Relaxed structures from a DFT study of interstitial H in amorphous In-Zn oxide (In:Zn = 2:1)

They can include metastable forms and reference structures, such as a clean host or a free molecule. Learned potentials proposed many of the starting structures, and made any amorphous part.

A periodic cell (HIn48O96Zn24, charge -1), relaxed in r2SCAN:
169
Lattice="13.0532 0 0 0 13.0532 0 0 0 13.0532" pbc="T T T"
O 9.813 8.942 0.233
Zn 4.521 4.544 0.312
O 0.11 7.905 0.313
O 6.63 3.721 0.411
In 0.93 12.171 0.351
O 5.172 6.338 0.544
Zn 10.231 10.848 0.489
O 4.717 11.454 0.603
O 5.245 1.003 0.697
In 11.067 0.76 0.825
Zn 6.521 10.579 0.792
O 11.968 11.832 0.882
O 9.243 12.718 0.85
O 12.531 4.984 1.021
O 2.584 5.473 1.031
Zn 3.431 7.184 0.961
O 2.449 0.527 1.119
In 7.368 5.539 1.053
O 12.917 1.644 1.153
O 9.409 4.655 1.194
O 3.296 8.981 1.425
O 3.969 3.191 1.705
O 7.899 7.497 1.69
Zn 5.886 2.526 1.785
In 0.043 6.961 2.123
In 4.233 12.927 2.155
Zn 7.945 13.023 2.217
Zn 8.837 3.043 2.343
In 12.335 3.332 2.322
Zn 9.638 8.44 2.285
O 10.531 2.065 2.417
O 1.203 11.548 2.387
O 7.098 11.188 2.465
O 11.028 7.141 2.563
O 10.261 10.358 2.557
In 1.014 0.806 2.749
O 7.397 1.789 2.745
In 2.642 4.383 2.921
Zn 10.182 5.478 2.872
In 12.289 10.788 2.851
O 6.437 5.44 3.036
O 0.475 8.909 3.012
In 2.469 9.929 3.056
O 1.081 2.941 3.369
In 6.743 7.527 3.448
O 1.21 5.896 3.474
O 3.958 11.444 3.558
O 12.289 0.01 3.715
O 8.964 4.295 3.875
O 11.61 4.475 3.855
O 8.511 8.668 4.041
Zn 5.64 10.58 3.992
In 8.762 10.788 4.019
O 8.968 12.912 3.981
Zn 10.606 0.935 4.123
O 2.454 0.824 4.17
H 11.393 7.437 4.204
O 5.228 0.817 4.316
O 5.291 8.707 4.344
O 3.452 3.953 4.855
In 7.231 4.767 4.888
In 7.244 0.696 4.964
O 12.284 10.462 4.954
In 12.992 5.502 5.146
O 11.81 7.379 5.101
O 2.346 9.527 5.074
O 6.942 11.447 5.084
Zn 4.755 2.552 5.236
In 0.48 8.63 5.18
Zn 10.243 3.733 5.288
Zn 12.977 12.326 5.333
In 1.819 2.431 5.438
In 3.627 12.749 5.429
O 7.005 6.768 5.463
O 10.13 1.86 5.762
O 6.64 2.87 5.809
In 8.845 7.948 6.024
O 9.357 10.29 6.13
O 1.227 6.889 6.232
O 1.136 4.175 6.393
In 5.329 7.948 6.362
O 1.54 12.175 6.355
O 11.533 4.687 6.464
O 3.512 1.594 6.562
O 0.19 1.703 6.633
O 8.691 4.673 6.599
O 4.446 11.321 6.64
In 2.756 5.402 6.836
In 11.344 10.33 6.825
O 7.92 0.097 6.961
In 2.418 10.273 7.039
In 7.504 10.932 6.98
O 11.635 12.427 6.992
O 4.732 6.037 7.108
O 7.13 8.829 7.227
O 0.301 9.419 7.309
In 10.024 0.653 7.463
In 10.212 5.869 7.591
In 7.634 3.356 7.686
In 12.573 3.361 7.719
O 3.91 8.852 7.673
In 0.472 0.1 7.944
Zn 0.669 7.449 8.106
O 3.468 3.828 8.583
In 3.609 1.795 8.658
O 8.827 2.018 8.704
O 2.185 6.273 8.701
In 4.68 11.569 8.707
Zn 5.082 5.02 8.757
O 11.924 6.819 8.759
O 10.895 9.78 8.761
O 2.642 11.462 8.815
O 5.243 0.566 8.86
Zn 7.532 7.952 8.945
O 6.814 11.306 8.941
In 7.343 0.42 9.041
O 10.861 4.245 8.963
O 8.963 6.655 9.226
O 1.714 1.152 9.342
O 11.804 1.47 9.318
O 6.413 3.764 9.259
In 3.528 7.811 9.423
Zn 12.958 9.84 9.389
O 9.402 12.616 9.357
O 0.592 3.882 9.453
O 0.002 11.776 9.522
O 1.551 8.715 9.646
Zn 9.568 10.751 9.822
In 10.526 8.024 9.906
O 5.814 8.21 9.894
In 2.484 4.751 10.239
In 10.19 2.742 10.305
In 12.243 5.326 10.291
O 4.327 5.959 10.339
O 8.554 9.163 10.269
In 1.972 12.341 10.549
In 11.554 12.757 10.61
In 6.635 10.027 10.747
In 0.353 2.277 10.849
O 4.718 10.981 10.828
Zn 8.838 5.653 10.917
O 12.159 8.816 10.992
O 7.034 1.04 11.118
O 8.639 3.786 11.209
O 0.995 5.954 11.326
O 3.518 0.531 11.366
In 6.628 3.18 11.368
O 11.769 3.619 11.588
O 10.714 6.344 11.58
In 1.112 8.095 11.577
O 10.252 11.415 11.58
O 0.315 0.315 11.706
O 4.548 3.407 11.729
In 5.504 7.112 11.703
O 10.392 1.162 11.825
O 3.355 8.102 11.772
In 8.706 12.93 11.879
O 1.831 3.309 11.963
In 5.351 12.795 11.987
O 7.535 6.482 12.077
O 1.827 10.845 12.094
O 7.156 11.575 12.148
O 6.277 9.038 12.642
In 3.697 9.995 12.605
Zn 11.376 8.041 12.679
In 3.327 2.031 12.87
Zn 10.842 4.763 12.947
Zn 8.103 8.215 12.864
Zn 1.074 4.862 12.979

A periodic cell (HIn48O96Zn24, charge -1), relaxed in HSE06:
169
Lattice="13.0532 0 0 0 13.0532 0 0 0 13.0532" pbc="T T T"
O 9.825 8.944 0.242
Zn 4.538 4.542 0.305
O 0.116 7.865 0.302
O 6.645 3.726 0.409
In 0.909 12.2 0.352
O 5.17 6.344 0.519
Zn 10.234 10.851 0.492
O 4.722 11.419 0.557
O 5.242 0.963 0.693
In 11.051 0.757 0.829
Zn 6.53 10.577 0.766
O 9.235 12.716 0.835
O 11.962 11.842 0.893
O 12.537 4.947 1.024
O 2.586 5.478 1.041
Zn 3.444 7.193 0.955
O 2.44 0.535 1.122
In 7.378 5.536 1.061
O 12.904 1.61 1.182
O 9.408 4.643 1.197
O 3.271 8.998 1.418
O 3.963 3.184 1.674
O 7.908 7.487 1.704
Zn 5.888 2.502 1.752
In 0.044 6.971 2.126
In 4.202 12.846 2.059
Zn 7.948 13.008 2.218
In 12.344 3.313 2.33
Zn 9.655 8.439 2.293
O 10.534 2.051 2.418
Zn 8.836 3.031 2.366
O 1.193 11.555 2.375
O 7.092 11.17 2.459
O 11.039 7.127 2.556
O 10.265 10.363 2.581
O 7.388 1.771 2.741
In 1.014 0.797 2.763
In 2.638 4.369 2.904
Zn 10.205 5.452 2.865
In 12.283 10.811 2.869
O 6.472 5.449 3.045
O 0.464 8.926 3.01
In 2.446 9.94 3.044
O 1.093 2.928 3.355
O 1.2 5.887 3.452
In 6.768 7.518 3.464
O 3.959 11.463 3.533
O 12.295 13.047 3.736
O 8.976 4.287 3.889
O 11.626 4.451 3.858
Zn 5.635 10.569 3.974
In 8.754 10.776 4.026
O 8.947 12.896 3.994
Zn 10.6 0.916 4.126
O 8.522 8.663 4.055
O 2.368 0.792 4.249
H 11.414 7.439 4.179
O 5.312 8.69 4.348
O 5.237 0.834 4.409
O 3.442 3.947 4.824
In 7.259 4.773 4.897
In 7.229 0.659 4.974
O 12.282 10.471 4.967
In 12.995 5.517 5.125
O 11.836 7.384 5.068
O 2.317 9.584 5.062
O 6.936 11.419 5.091
In 0.478 8.653 5.181
Zn 4.766 2.583 5.281
Zn 10.254 3.727 5.305
In 1.816 2.449 5.447
Zn 13.003 12.322 5.355
In 3.64 12.782 5.436
O 7.015 6.761 5.471
O 10.143 1.849 5.766
O 6.64 2.932 5.842
In 8.849 7.946 6.034
O 9.359 10.303 6.139
O 1.229 6.906 6.207
O 1.15 4.205 6.373
In 5.335 7.937 6.36
O 1.514 12.19 6.44
O 11.547 4.723 6.457
O 3.498 1.622 6.575
O 8.715 4.672 6.614
O 0.191 1.749 6.669
O 4.4 11.351 6.657
In 2.746 5.446 6.813
In 11.344 10.349 6.831
O 7.903 0.09 6.955
In 2.419 10.294 7.042
In 7.506 10.917 6.98
O 11.606 12.441 7.013
O 4.716 6.033 7.089
O 7.126 8.823 7.22
O 0.3 9.42 7.308
In 9.983 0.645 7.449
In 10.217 5.886 7.582
O 3.888 8.823 7.642
In 7.643 3.385 7.703
In 12.588 3.417 7.704
In 0.416 0.141 7.969
Zn 0.662 7.456 8.092
O 3.465 3.82 8.613
In 3.596 1.799 8.653
O 8.815 2.014 8.689
O 2.185 6.279 8.681
In 4.673 11.59 8.714
Zn 5.058 5.024 8.763
O 11.926 6.804 8.766
O 10.908 9.783 8.756
O 5.232 0.579 8.867
O 10.872 4.229 8.945
Zn 7.544 7.962 8.945
O 6.79 11.305 8.915
O 2.663 11.379 8.876
In 7.332 0.414 9.035
O 8.983 6.665 9.235
O 1.724 1.138 9.343
O 6.438 3.818 9.267
O 11.819 1.452 9.367
O 0.586 3.885 9.447
In 3.517 7.821 9.411
Zn 12.971 9.852 9.393
O 9.358 12.622 9.36
O 0.001 11.79 9.537
O 1.538 8.689 9.657
Zn 9.592 10.762 9.821
In 10.537 8.026 9.881
O 5.816 8.209 9.893
In 2.462 4.769 10.214
O 8.556 9.183 10.248
In 10.198 2.732 10.292
In 12.224 5.312 10.289
O 4.302 5.982 10.339
In 1.972 12.35 10.544
In 11.577 12.77 10.647
In 6.64 10.026 10.737
In 0.358 2.286 10.84
O 4.739 10.98 10.828
Zn 8.843 5.651 10.921
O 12.15 8.795 10.986
O 7.037 1.039 11.108
O 8.649 3.774 11.184
O 0.981 5.932 11.313
O 3.52 0.515 11.386
In 6.646 3.18 11.364
O 11.769 3.608 11.571
O 10.718 6.328 11.582
In 1.095 8.05 11.564
O 10.269 11.435 11.573
O 0.325 0.336 11.712
O 4.584 3.383 11.739
In 5.513 7.119 11.691
O 10.384 1.165 11.837
O 3.337 8.115 11.765
O 1.844 3.304 11.944
In 8.712 12.931 11.861
In 5.361 12.789 11.961
O 7.533 6.468 12.084
O 1.824 10.895 12.106
O 7.163 11.583 12.124
O 6.316 9.03 12.621
In 3.658 9.999 12.58
Zn 11.374 8.021 12.67
In 3.336 2.032 12.856
Zn 8.115 8.195 12.877
Zn 10.853 4.751 12.951
Zn 1.087 4.855 12.98
